Relaxed surfaces of Cu2CdSnTe4 (I-42m)

Miller indices refer to the conventional cell with roughly a = 6.3 Å, c = 12.5 Å. A slab's termination, or an adsorbate's site, needn't be the most stable one. Unless it was free, the lattice is the bulk crystal's, which may come from another functional.

A (001) slab with S added as an adsorbate (2 Cd, 4 Cu, 1 S, 2 Sn and 8 Te atoms), relaxed in r2SCAN+rVV10 with the first 9 atoms held:
17
Lattice="6.2178 0 0 0 6.2178 0 0 0 26.6792" pbc="T T F"
Te 1.753 1.447 7.239
Cu 0 3.109 7.239
Te 4.465 4.77 7.239
Cd 0 0 8.953
Sn 3.109 3.109 9.032
Te 4.676 1.57 10.76
Te 1.541 4.648 10.76
Cu 3.109 0 12.056
Cu 0 3.109 12.123
Te 1.552 1.529 13.402
Te 4.619 4.639 13.453
Sn 6.177 0.031 15.131
Cd 2.814 3.255 15.236
Te 5.013 2.067 16.7
Te 1.352 4.798 17.062
Cu 3.099 0.098 17.719
S 4.655 1.005 18.809

A (001) slab with S added as an adsorbate (2 Cd, 4 Cu, 1 S, 2 Sn and 8 Te atoms), relaxed in r2SCAN+rVV10 with the first 9 atoms held:
17
Lattice="6.2178 0 0 0 6.2178 0 0 0 26.6792" pbc="T T F"
Te 1.753 1.447 7.239
Cu 0 3.109 7.239
Te 4.465 4.77 7.239
Cd 0 0 8.953
Sn 3.109 3.109 9.032
Te 4.676 1.57 10.76
Te 1.541 4.648 10.76
Cu 3.109 0 12.056
Cu 0 3.109 12.123
Te 1.548 1.522 13.378
Te 4.717 4.742 13.431
Cd 3.141 3.148 15.09
Sn 0.118 0.069 15.323
Te 1.205 4.152 16.937
Te 4.547 1.472 17.01
S 1.325 1.333 17.276
Cu 2.828 5.974 17.317

A (001) slab with S added as an adsorbate (2 Cd, 4 Cu, 1 S, 2 Sn and 8 Te atoms), relaxed in r2SCAN+rVV10 with the first 9 atoms held:
17
Lattice="6.2178 0 0 0 6.2178 0 0 0 26.6792" pbc="T T F"
Te 1.753 1.447 7.239
Cu 0 3.109 7.239
Te 4.465 4.77 7.239
Cd 0 0 8.953
Sn 3.109 3.109 9.032
Te 4.676 1.57 10.76
Te 1.541 4.648 10.76
Cu 3.109 0 12.056
Cu 0 3.109 12.123
Te 1.558 1.547 13.394
Te 4.625 4.634 13.459
Sn 6.171 0.068 15.123
Cd 2.996 3.059 15.281
Te 4.869 1.722 16.891
Te 1.697 5.005 17.05
Cu 4.324 5.575 17.538
S 5.952 4.41 18.4

A (001) slab (2 Cd, 4 Cu, 2 Sn and 8 Te atoms), relaxed in r2SCAN+rVV10 with the first 9 atoms held:
16
Lattice="6.2178 0 0 0 6.2178 0 0 0 26.6792" pbc="T T F"
Te 1.753 1.447 7.239
Cu 0 3.109 7.239
Te 4.465 4.77 7.239
Cd 0 0 8.953
Sn 3.109 3.109 9.032
Te 4.676 1.57 10.76
Te 1.541 4.648 10.76
Cu 3.109 0 12.056
Cu 0 3.109 12.123
Te 1.566 1.537 13.418
Te 4.645 4.675 13.42
Sn 0.002 6.21 15.142
Cd 3.112 3.098 15.225
Cu 3.099 0.014 16.935
Te 4.869 1.656 16.936
Te 1.357 4.557 16.937
